Relaxed structures from a DFT study of interstitial H near the interface of amorphous Al2O3 on amorphous InGaZnO4

They can include metastable forms and reference structures, such as a clean host or a free molecule. Learned potentials proposed many of the starting structures, and made any amorphous part.

A periodic cell (Al52Ga20HIn20O158Zn20, charge -1), relaxed in r2SCAN:
271
Lattice="11 0 0 0 11 0 0 0 25.6374" pbc="T T T"
O 7.59 9.497 0.236
O 0.292 9.929 0.27
Ga 8.323 3.828 0.394
In 2.64 3.938 0.452
Zn 6.932 0.261 0.632
Zn 3.593 0.534 0.635
O 5.74 7.244 0.702
Ga 5.725 5.341 1.075
In 3.599 7.528 1.053
O 1.41 7.73 1.14
In 9.418 9.103 1.066
O 5.882 3.252 1.169
O 8.973 5.397 1.195
In 10.972 6.161 1.184
O 3.868 5.401 1.284
O 3.133 2.2 1.625
Zn 0.031 2.915 1.648
O 3.365 9.826 1.585
O 9.128 2.705 1.652
O 0.444 0.993 1.76
Zn 1.492 9.641 1.854
O 0.953 4.497 2.197
O 5.845 0.295 2.342
O 8.835 10.611 2.493
Ga 5.82 2.129 2.557
O 9.672 7.593 2.571
O 6.397 5.565 2.885
Zn 8.475 5.867 3.04
Ga 10.405 0.321 3.104
O 4.295 7.707 3.085
Ga 2.862 2.03 3.418
Zn 8.866 2.887 3.54
O 0.444 9.753 3.524
In 4.306 9.889 3.466
O 1.06 6.732 3.74
O 7.17 2.093 3.83
O 4.613 2.688 3.884
Zn 4.998 4.692 3.977
Ga 1.353 4.882 3.981
Ga 10.762 8.018 4.001
O 2.943 0.368 4.147
In 7.401 10.923 4.125
O 9.375 4.545 4.314
Zn 2.884 7.132 4.271
In 6.033 7.321 4.285
O 1.658 3.006 4.366
O 6.053 9.384 4.444
O 10.126 1.47 4.515
O 3.217 5.197 4.573
O 7.935 6.883 5
O 2.98 8.841 5.139
Zn 1.65 10.22 5.051
Ga 5.717 2.411 5.498
O 6.172 4.222 5.548
O 8.77 10.062 5.501
Zn 0.115 2.962 5.657
O 10.657 8.13 5.806
O 6.586 0.88 5.941
O 0.856 4.901 5.904
In 8.269 4.976 5.995
O 5.073 6.826 6.128
In 2.794 4.027 6.373
In 9.776 0.543 6.512
O 4.142 2.315 6.587
In 8.663 8.234 6.608
Zn 0.279 6.519 6.743
O 0.833 10.741 6.736
In 3.879 8.282 6.944
O 9.711 2.631 7.041
Zn 2.731 0.925 7.11
O 1.484 2.516 7.174
O 4.139 10.389 7.315
Zn 5.638 5.383 7.375
O 9.395 6.292 7.403
O 1.739 7.662 7.612
In 6.345 10.814 7.672
O 7.415 4.423 7.821
O 7.025 8.799 7.803
Ga 0.797 9.271 7.884
O 3.986 4.499 8.029
O 8.423 0.403 8.159
In 8.072 2.543 8.53
Ga 4.395 2.705 8.559
O 10.104 9.033 8.626
O 6.059 1.871 8.653
In 0.23 3.037 8.798
Zn 8.53 5.504 9.05
O 3.31 1.158 9.116
O 4.182 8.313 9.052
Ga 3.859 10.206 9.221
O 5.911 6.104 9.262
O 1.937 9.747 9.338
O 10.931 1.093 9.51
Zn 2.235 7.582 9.579
O 9.429 3.798 9.658
In 6.293 8.136 9.666
O 5.682 10.38 9.806
O 1.668 3.894 10.006
In 9.341 10.923 10.02
Zn 1.626 0.499 10.106
Ga 9.973 7.896 10.147
O 8.304 7.061 10.233
Ga 4.676 5.274 10.326
O 4.51 3.409 10.383
O 0.468 6.906 10.375
Zn 6.088 1.248 10.562
O 8.04 1.501 10.587
O 3.187 6.39 10.751
Ga 2.85 2.999 11.193
O 9.746 9.359 11.316
In 1.163 5.308 11.61
O 2.151 1.386 11.686
In 9.176 2.825 11.739
O 3.369 9.341 11.81
O 5.883 8.47 11.942
O 5.424 5.911 12.003
Zn 7.518 6.271 11.981
Ga 4.212 7.493 11.956
O 5.181 1.21 12.23
O 10.951 3.635 12.267
O 8.107 4.521 12.377
Zn 4.972 10.313 12.4
O 2.804 4.226 12.536
O 10.089 1.02 12.744
Ga 0.911 1.238 13.029
Ga 9.78 8.946 13.132
O 8.289 7.75 13.205
Ga 2.267 9.084 13.306
Zn 4.324 4.894 13.418
O 0.521 8.259 13.419
O 3.242 7.317 13.481
O 0.503 5.61 13.626
Ga 5.896 2.029 13.678
O 7.752 2.16 13.724
Ga 6.676 8.426 13.76
O 1.532 10.729 13.884
O 5.854 3.839 14.002
Al 7.738 4.04 14.035
O 6.231 10.181 14.045
Al 0.05 3.971 14.071
O 0.978 2.48 14.326
O 9.476 9.92 14.637
Al 0.6 6.967 14.659
In 9.277 1.054 14.786
O 9.41 3.742 14.827
O 7.467 5.566 15
O 3.114 9.207 15.07
O 5.712 7.571 15.18
O 4.11 5.669 15.33
Al 3.63 7.479 15.305
O 5.28 1.433 15.355
Al 1.957 10.421 15.629
O 1.958 6.75 15.712
O 10.18 7.226 15.652
Al 6.155 10.916 15.66
O 3.054 3.384 15.826
Al 5.821 5.63 15.783
O 0.646 4.254 16.032
Al 1.39 2.501 16.074
Al 2.429 5.029 16.076
Al 8.601 6.481 16.068
Al 9.816 8.968 16.137
O 7.788 0.317 16.204
O 2.236 0.982 16.297
O 8.143 8.241 16.343
O 0.489 9.641 16.34
Al 4.566 2.727 16.418
O 10.526 1.861 16.459
Al 9.788 3.545 16.662
O 5.484 9.711 16.735
O 5.733 4.059 16.755
Al 6.46 8.18 16.886
O 8.904 5.107 17.174
O 8.053 2.773 17.255
O 6.65 6.345 17.314
O 3.938 7.625 17.272
Al 7.255 4.286 17.631
O 2.732 10.142 17.673
Al 7.854 1.117 17.796
O 2.49 5.188 17.848
Al 4.184 9.271 17.839
O 4.265 1.906 17.931
O 1.516 2.573 18.043
Al 2.61 1.037 18.141
Al 0.997 9.569 18.051
Al 2.72 6.847 18.339
O 10.295 3.495 18.493
O 1.365 7.932 18.544
O 10.173 9.071 18.462
O 6.41 0.47 18.583
Al 10.856 1.763 18.615
O 9.333 0.726 18.659
Al 1.136 4.282 18.662
O 6.625 8.447 18.659
O 0.863 0.189 18.802
O 0.098 5.732 18.874
Al 7.168 6.772 19.117
Al 9.429 5.038 19.198
Al 10.676 7.426 19.233
O 7.457 4.736 19.329
O 8.915 6.835 19.265
Al 5.086 1.501 19.491
O 4.49 9.288 19.62
Al 9.457 10.257 19.618
Al 6.337 9.947 19.75
O 3.251 0.892 19.893
O 3.412 6.707 19.959
O 5.903 6.376 20.307
O 0.423 1.918 20.42
O 5.831 2.863 20.436
O 1.848 4.236 20.371
O 7.99 9.851 20.392
H 7.831 1.271 20.532
Al 0.969 0.206 20.687
Al 4.803 7.749 20.737
O 5.483 0.268 20.819
Al 6.108 4.635 20.791
O 2.041 9.753 20.848
O 9.756 4.762 20.935
Al 3.744 10.475 20.923
O 0.081 7.5 20.969
Al 2.914 5.468 21.104
O 10.418 10.392 21.053
Al 1.255 2.981 21.495
O 6.132 8.735 21.51
Al 6.834 1.669 21.693
O 4.356 4.624 21.71
Al 0.026 5.818 21.785
Al 1.639 8.182 21.768
O 3.564 8.209 22.01
Al 7.577 9.576 22.086
O 1.765 6.284 22.17
O 7.167 4.938 22.295
Al 8.881 4.307 22.426
O 0.978 0.493 22.511
O 2.681 2.457 22.503
O 8.343 2.561 22.467
O 0.375 3.952 22.659
O 3.847 10.923 22.746
O 7.034 0.08 22.928
Al 4.2 3.293 22.863
Al 10.586 10.273 22.852
O 9.063 9.103 22.988
O 5.674 2.318 23.071
O 9.762 5.972 23.082
Al 2.458 0.842 23.288
O 0.745 8.881 23.275
Al 4.157 8.002 23.633
Al 5.395 10.921 23.645
Al 6.569 5.809 23.72
O 5.032 6.527 23.705
Al 9.282 7.502 23.773
Al 8.812 1.86 23.994
O 10.049 0.591 24.241
O 7.589 7.205 24.206
O 5.369 9.21 24.254
O 9.399 3.634 24.428
Al 0.165 3.96 24.375
O 4.127 3.459 24.639
O 2.834 8.115 24.77
O 2.164 0.511 24.954
Al 5.772 2.649 24.988
Al 1.051 8.426 25.014
O 6.732 4.658 25.112
O 5.23 0.831 25.202
O 7.535 1.971 25.23
O 1.054 5.19 25.233
O 10.28 7.678 25.24
Al 6.548 8.267 25.189
O 0.708 2.605 25.376
Al 0.483 0.759 25.524

A periodic cell (Al52Ga20HIn20O158Zn20, charge +1), relaxed in r2SCAN:
271
Lattice="11 0 0 0 11 0 0 0 25.6374" pbc="T T T"
O 7.569 9.474 0.233
O 0.273 9.905 0.241
Ga 8.291 3.752 0.321
In 2.563 3.946 0.504
O 5.679 7.171 0.636
Zn 6.951 0.25 0.704
Zn 3.544 0.539 0.692
Ga 5.682 5.292 1.083
O 8.951 5.337 1.088
In 3.562 7.506 1.1
O 1.38 7.712 1.146
In 9.408 9.084 1.061
O 5.841 3.229 1.18
In 10.938 6.136 1.175
O 3.829 5.377 1.333
O 9.085 2.669 1.614
O 3.331 9.814 1.607
O 0.398 0.964 1.744
O 3.079 2.203 1.652
Zn 10.99 2.891 1.655
Zn 1.454 9.64 1.85
O 0.922 4.481 2.187
O 5.812 0.292 2.363
O 9.636 7.543 2.544
O 8.772 10.609 2.452
Ga 5.779 2.124 2.582
O 6.385 5.568 2.863
Zn 8.433 5.821 2.948
Ga 10.346 0.304 3.085
O 4.283 7.703 3.101
Ga 2.831 2.037 3.45
Zn 8.845 2.892 3.513
O 0.383 9.735 3.501
In 4.252 9.889 3.504
O 1.046 6.729 3.733
O 7.148 2.108 3.826
O 4.582 2.7 3.9
Zn 4.969 4.712 3.965
Ga 1.328 4.886 3.984
Ga 10.722 7.988 3.985
In 7.353 10.934 4.129
O 2.896 0.379 4.183
O 9.352 4.571 4.251
Zn 2.867 7.132 4.304
In 6.023 7.337 4.29
O 1.608 3.021 4.354
O 10.091 1.478 4.475
O 6.005 9.402 4.479
O 3.195 5.199 4.584
O 7.917 6.917 5.002
Zn 1.579 10.207 5.044
O 2.943 8.857 5.141
Ga 5.72 2.456 5.502
O 6.165 4.268 5.521
O 8.748 10.07 5.46
Zn 0.13 2.96 5.66
O 10.641 8.152 5.787
O 6.586 0.923 5.949
O 0.846 4.925 5.924
In 8.281 5.012 5.955
O 5.036 6.857 6.119
In 2.792 4.094 6.418
In 9.747 0.56 6.457
O 4.154 2.384 6.606
In 8.641 8.258 6.586
Zn 0.275 6.559 6.742
O 0.795 10.774 6.732
In 3.877 8.333 6.945
O 9.732 2.64 7.018
Zn 2.752 0.965 7.088
O 1.506 2.535 7.167
Zn 5.657 5.419 7.334
O 4.13 10.441 7.315
O 9.386 6.332 7.386
O 1.732 7.713 7.615
In 6.339 10.861 7.679
O 7.424 4.442 7.777
O 7.029 8.855 7.807
Ga 0.795 9.319 7.89
O 8.433 0.437 8.129
O 4.014 4.56 8.069
In 8.085 2.571 8.489
Ga 4.415 2.741 8.562
O 6.077 1.905 8.658
O 10.108 9.086 8.654
In 0.25 3.07 8.775
Zn 8.504 5.55 9.011
O 3.31 1.213 9.135
O 4.186 8.37 9.059
O 5.952 6.16 9.216
Ga 3.86 10.27 9.225
O 1.938 9.804 9.342
O 10.908 1.196 9.646
O 9.436 3.838 9.604
Zn 2.25 7.654 9.572
In 6.305 8.188 9.662
O 5.673 10.442 9.83
O 1.723 3.925 9.951
In 9.349 10.914 9.961
Zn 1.616 0.541 10.126
Ga 4.683 5.314 10.23
O 8.325 7.096 10.225
Ga 9.989 7.932 10.165
O 4.548 3.445 10.384
O 0.502 6.972 10.39
Zn 6.107 1.315 10.576
O 8.066 1.5 10.585
O 3.205 6.431 10.731
Ga 2.873 3.002 11.147
O 9.794 9.405 11.335
In 1.261 5.377 11.549
In 9.258 2.848 11.61
O 2.191 1.4 11.716
O 3.389 9.385 11.847
O 5.454 5.957 11.932
Zn 7.54 6.274 11.933
Ga 4.242 7.554 11.924
O 5.907 8.522 11.924
O 0.025 3.684 12.128
O 5.25 1.304 12.28
O 8.193 4.527 12.329
Zn 5.008 10.387 12.391
O 2.806 4.214 12.509
O 10.133 1.146 12.823
Ga 0.974 1.256 13.074
Ga 9.8 8.945 13.133
O 8.315 7.758 13.18
Zn 4.291 5.001 13.296
Ga 2.284 9.081 13.326
O 3.296 7.313 13.468
O 0.535 8.253 13.491
Ga 5.918 2.178 13.72
O 0.647 5.596 13.652
Ga 6.702 8.431 13.732
O 7.763 2.275 13.879
Al 0.114 3.963 13.864
O 1.528 10.728 13.922
O 5.893 4.035 14.023
Al 7.914 4.106 14.004
O 6.273 10.189 14.03
O 1.052 2.559 14.354
O 9.479 9.928 14.649
Al 0.636 6.939 14.713
In 9.302 1.069 14.793
O 9.587 3.852 14.793
O 7.586 5.596 14.959
O 5.754 7.531 15.143
O 3.135 9.199 15.086
O 5.279 1.455 15.338
O 4.127 5.662 15.302
Al 3.698 7.479 15.297
Al 5.867 5.427 15.471
Al 6.157 10.925 15.619
O 10.197 7.162 15.716
Al 1.963 10.393 15.654
O 2.016 6.763 15.762
O 3.123 3.379 15.877
Al 1.502 2.517 16.094
Al 2.545 5.052 16.116
Al 9.839 8.927 16.102
O 7.75 0.459 16.218
Al 8.579 6.469 16.164
O 2.245 0.957 16.323
O 0.79 4.273 16.284
O 8.163 8.253 16.373
O 0.494 9.617 16.383
O 10.451 1.91 16.465
Al 4.613 2.695 16.462
Al 10.102 3.703 16.592
O 5.813 4.023 16.655
O 5.545 9.708 16.727
Al 6.455 8.117 16.889
O 8.87 4.928 17.135
O 6.786 6.296 17.321
O 4.059 7.644 17.301
Al 7.183 4.42 17.672
O 2.768 10.122 17.711
Al 7.799 0.938 17.886
O 2.645 5.192 17.894
Al 4.257 9.303 17.867
O 4.311 1.873 17.971
O 1.549 2.529 18.078
O 7.523 2.669 18.091
Al 1.023 9.535 18.094
Al 2.627 0.994 18.179
Al 2.821 6.865 18.348
O 10.274 3.447 18.485
Al 10.86 1.746 18.637
Al 1.224 4.28 18.592
O 1.421 7.892 18.55
O 10.222 9.033 18.554
O 6.386 0.306 18.698
O 9.311 0.693 18.736
O 6.688 8.421 18.697
O 0.877 0.171 18.825
O 0.129 5.677 18.819
H 7.353 2.742 19.058
Al 9.482 4.979 19.218
Al 7.221 6.76 19.175
O 8.979 6.78 19.228
Al 10.742 7.369 19.233
O 7.452 4.798 19.389
Al 5.096 1.414 19.527
O 4.537 9.294 19.675
Al 9.49 10.2 19.675
O 3.329 0.825 19.928
Al 6.359 9.853 19.858
O 3.466 6.72 19.991
O 1.865 4.218 20.339
O 0.42 1.883 20.445
O 6.059 2.749 20.436
O 5.948 6.377 20.381
O 7.996 10.078 20.52
Al 0.963 0.172 20.725
Al 6.145 4.616 20.83
Al 4.833 7.724 20.791
O 2.028 9.713 20.841
O 9.769 4.686 20.948
O 5.567 0.317 20.952
O 0.116 7.414 20.973
Al 3.726 10.39 21.004
Al 2.945 5.434 21.068
O 10.439 10.337 21.102
Al 1.276 2.973 21.472
O 6.202 8.741 21.49
O 4.38 4.514 21.618
Al 0.063 5.751 21.83
Al 1.648 8.141 21.778
Al 6.604 1.617 21.86
O 3.604 8.281 22.027
O 1.837 6.255 22.174
Al 7.592 9.589 22.176
O 8.268 2.319 22.266
O 7.188 4.836 22.323
Al 8.873 4.182 22.411
O 0.998 0.446 22.538
O 2.675 2.442 22.502
O 0.429 3.959 22.642
O 3.847 10.912 22.795
Al 4.13 3.342 22.93
Al 10.608 10.222 22.893
O 6.997 0.079 23.043
O 9.065 9.058 23.018
O 5.602 2.38 23.135
O 9.781 5.925 23.093
Al 2.456 0.847 23.325
O 0.757 8.824 23.279
O 5.014 6.431 23.54
Al 6.566 5.754 23.718
Al 4.138 7.904 23.652
Al 9.275 7.441 23.785
Al 5.341 10.822 23.766
Al 8.709 1.714 23.893
O 10.002 0.523 24.2
O 9.312 3.535 24.215
O 7.57 7.157 24.201
Al 0.099 3.929 24.343
O 5.358 9.112 24.261
O 4.051 3.469 24.691
O 2.824 8.032 24.782
O 2.139 0.532 24.984
Al 5.71 2.642 25.034
Al 1.041 8.379 25.025
O 6.679 4.6 25.098
O 5.195 0.808 25.248
O 7.5 1.951 25.194
O 0.989 5.152 25.216
O 10.262 7.65 25.245
Al 6.557 8.219 25.216
O 0.584 2.575 25.355
Al 0.436 0.741 25.519

A periodic cell (Al52Ga20HIn20O158Zn20, charge +1), relaxed in r2SCAN:
271
Lattice="11 0 0 0 11 0 0 0 25.6374" pbc="T T T"
O 7.582 9.48 0.231
O 0.306 9.912 0.236
Ga 8.298 3.768 0.338
In 2.576 3.939 0.496
O 5.695 7.142 0.618
Zn 6.982 0.267 0.693
Zn 3.576 0.541 0.702
Ga 5.689 5.275 1.101
O 8.963 5.343 1.107
In 3.575 7.495 1.087
O 1.398 7.717 1.143
In 9.43 9.093 1.059
O 5.86 3.224 1.17
In 10.955 6.143 1.2
O 3.836 5.369 1.323
O 3.098 2.207 1.644
O 9.092 2.664 1.603
O 3.36 9.794 1.575
O 0.419 0.97 1.742
Zn 10.995 2.89 1.65
Zn 1.483 9.64 1.851
O 0.933 4.466 2.188
O 5.818 0.289 2.327
O 8.8 10.615 2.443
O 9.648 7.549 2.542
Ga 5.799 2.116 2.578
O 6.391 5.547 2.873
Zn 8.445 5.825 2.977
Ga 10.375 0.301 3.088
O 4.301 7.686 3.087
Ga 2.842 2.027 3.441
Zn 8.858 2.877 3.512
O 0.404 9.728 3.495
In 4.279 9.87 3.478
O 1.049 6.714 3.704
O 7.171 2.078 3.81
O 4.595 2.679 3.894
Zn 4.983 4.692 3.994
Ga 1.336 4.871 3.982
Ga 10.738 7.984 3.983
O 2.901 0.347 4.119
In 7.381 10.92 4.124
O 9.356 4.551 4.26
Zn 2.872 7.117 4.277
In 6.03 7.316 4.304
O 1.629 3.003 4.369
O 6.037 9.381 4.438
O 10.107 1.469 4.479
O 3.2 5.188 4.575
O 7.93 6.887 4.998
Zn 1.612 10.197 5.037
O 2.963 8.835 5.123
Ga 5.694 2.416 5.515
O 6.169 4.219 5.534
O 8.77 10.058 5.465
Zn 0.115 2.959 5.667
O 10.652 8.127 5.782
O 6.561 0.879 5.926
O 0.842 4.912 5.902
In 8.277 4.979 5.969
O 5.051 6.828 6.13
In 2.778 4.054 6.399
In 9.763 0.549 6.474
O 4.12 2.329 6.593
In 8.659 8.239 6.593
Zn 0.277 6.534 6.747
O 0.822 10.754 6.724
In 3.865 8.295 6.941
O 9.7 2.634 7.012
Zn 2.709 0.937 7.124
O 1.474 2.53 7.184
O 4.118 10.403 7.315
Zn 5.641 5.395 7.373
O 9.392 6.301 7.392
O 1.735 7.686 7.608
In 6.329 10.82 7.662
O 7.41 4.434 7.795
O 7.022 8.813 7.792
Ga 0.799 9.296 7.886
O 3.991 4.516 8.038
O 8.417 0.412 8.122
In 8.066 2.549 8.492
O 6.059 1.872 8.631
Ga 4.397 2.717 8.553
O 10.099 9.045 8.609
In 0.232 3.046 8.811
Zn 8.514 5.515 9.025
O 3.307 1.177 9.139
O 4.176 8.329 9.052
Ga 3.852 10.226 9.223
O 5.921 6.116 9.267
O 1.93 9.769 9.346
O 10.928 1.115 9.55
O 9.411 3.8 9.629
Zn 2.244 7.614 9.576
In 6.29 8.15 9.651
O 5.676 10.391 9.812
O 1.712 3.888 9.987
In 9.337 10.909 9.96
Zn 1.619 0.51 10.143
Ga 9.979 7.892 10.118
O 8.308 7.066 10.223
Ga 4.685 5.283 10.327
O 4.553 3.414 10.376
O 0.485 6.923 10.368
Zn 6.09 1.27 10.543
O 8.045 1.484 10.574
O 3.193 6.412 10.758
Ga 2.893 2.986 11.171
O 9.754 9.363 11.285
In 1.251 5.336 11.567
O 2.174 1.399 11.72
In 9.161 2.84 11.683
O 3.379 9.372 11.819
Zn 7.513 6.266 11.948
O 5.43 5.93 12.008
Ga 4.218 7.513 11.967
O 5.89 8.485 11.95
O 5.222 1.228 12.236
O 10.933 3.709 12.154
O 8.123 4.53 12.398
Zn 5.009 10.331 12.361
O 2.853 4.223 12.508
O 10.13 1.125 12.779
Ga 0.952 1.299 13.076
Ga 9.797 8.91 13.073
O 8.3 7.726 13.207
Ga 2.285 9.14 13.314
Zn 4.351 4.892 13.42
O 0.556 8.266 13.396
O 3.256 7.368 13.505
Ga 5.93 2.046 13.682
O 0.655 5.574 13.658
Ga 6.692 8.434 13.746
O 7.788 2.199 13.796
Al 10.994 3.991 13.899
O 1.502 10.763 13.926
O 5.87 3.848 14.016
O 6.252 10.188 14.049
Al 7.75 4.068 14.058
O 0.985 2.61 14.346
Al 0.683 6.973 14.626
O 9.485 9.92 14.556
In 9.309 1.05 14.769
O 9.471 3.888 14.842
O 7.459 5.575 15.056
O 3.103 9.245 15.106
O 5.75 7.617 15.224
O 4.128 5.709 15.335
Al 3.646 7.522 15.318
O 5.317 1.456 15.373
O 10.225 7.225 15.565
Al 6.181 10.933 15.645
Al 1.927 10.439 15.662
Al 5.82 5.706 15.83
O 1.982 6.783 15.759
O 3.064 3.408 15.85
Al 8.679 6.473 16.017
Al 9.835 8.96 16.007
Al 1.388 2.539 16.104
Al 2.483 5.066 16.113
O 7.829 0.286 16.204
O 2.219 1.005 16.311
O 10.507 1.88 16.428
Al 4.594 2.764 16.411
O 0.697 4.272 16.385
O 8.211 8.222 16.358
O 0.445 9.664 16.394
Al 9.84 3.587 16.673
O 5.73 4.114 16.782
O 5.535 9.769 16.79
Al 6.526 8.236 16.912
O 8.044 2.809 17.247
O 8.922 5.151 17.206
O 3.98 7.685 17.29
O 6.636 6.4 17.394
Al 7.278 4.354 17.598
Al 7.922 1.136 17.74
O 2.716 10.166 17.703
Al 4.192 9.331 17.838
O 4.285 1.919 17.927
O 2.604 5.231 17.884
Al 2.602 1.039 18.149
O 1.526 2.543 18.109
Al 0.966 9.575 18.109
Al 2.764 6.898 18.341
O 10.272 3.487 18.527
Al 1.132 4.328 18.489
O 1.388 7.944 18.58
O 10.195 9.083 18.628
O 6.505 0.544 18.652
Al 10.883 1.797 18.713
O 6.79 8.554 18.695
O 9.318 0.81 18.77
O 0.857 0.197 18.867
O 0.103 5.751 18.857
Al 7.221 6.856 19.124
Al 9.47 5.033 19.225
Al 10.702 7.427 19.291
Al 5.077 1.403 19.43
O 7.442 4.677 19.351
O 8.937 6.811 19.368
O 4.57 9.365 19.631
Al 9.482 10.305 19.69
H 6.961 2.9 19.839
Al 6.403 9.972 19.811
O 3.349 0.85 19.894
O 3.497 6.765 19.956
O 1.849 4.264 20.299
O 5.99 6.458 20.342
O 6.158 2.793 20.386
O 0.43 1.905 20.498
O 7.994 10.215 20.557
Al 0.961 0.191 20.755
Al 6.167 4.761 20.834
Al 4.847 7.792 20.753
O 5.586 0.394 20.892
O 2.044 9.741 20.851
O 9.782 4.694 20.955
Al 2.957 5.457 20.998
O 0.12 7.448 21.019
Al 3.729 10.423 20.983
O 10.433 10.374 21.13
Al 1.305 3.032 21.452
O 4.417 4.516 21.53
O 6.208 8.799 21.455
Al 0.091 5.765 21.821
Al 1.664 8.163 21.784
Al 6.65 1.537 21.93
O 3.631 8.306 22.014
O 1.881 6.274 22.145
Al 7.603 9.593 22.167
O 8.28 2.309 22.279
O 7.21 4.872 22.314
Al 8.9 4.223 22.419
O 2.704 2.474 22.475
O 1.025 0.447 22.564
O 0.472 3.999 22.647
O 3.875 10.942 22.77
Al 4.152 3.386 22.903
Al 10.623 10.235 22.91
O 6.951 0.049 23.046
O 9.069 9.069 23.021
O 5.628 2.428 23.082
O 9.8 5.933 23.097
Al 2.486 0.883 23.32
O 0.772 8.835 23.288
O 5.022 6.393 23.492
Al 4.143 7.864 23.632
Al 6.584 5.761 23.734
Al 9.291 7.452 23.784
Al 5.321 10.775 23.79
Al 8.775 1.766 23.916
O 10.025 0.537 24.215
O 9.34 3.558 24.211
O 7.581 7.165 24.2
Al 0.128 3.958 24.344
O 5.349 9.075 24.272
O 4.074 3.486 24.667
O 2.831 7.992 24.762
O 2.181 0.559 24.982
Al 5.729 2.652 25.011
Al 1.056 8.375 25.026
O 6.701 4.593 25.091
O 5.206 0.822 25.222
O 7.519 1.957 25.173
O 1.008 5.173 25.23
O 10.273 7.658 25.247
Al 6.574 8.217 25.23
O 0.608 2.59 25.347
Al 0.475 0.748 25.52
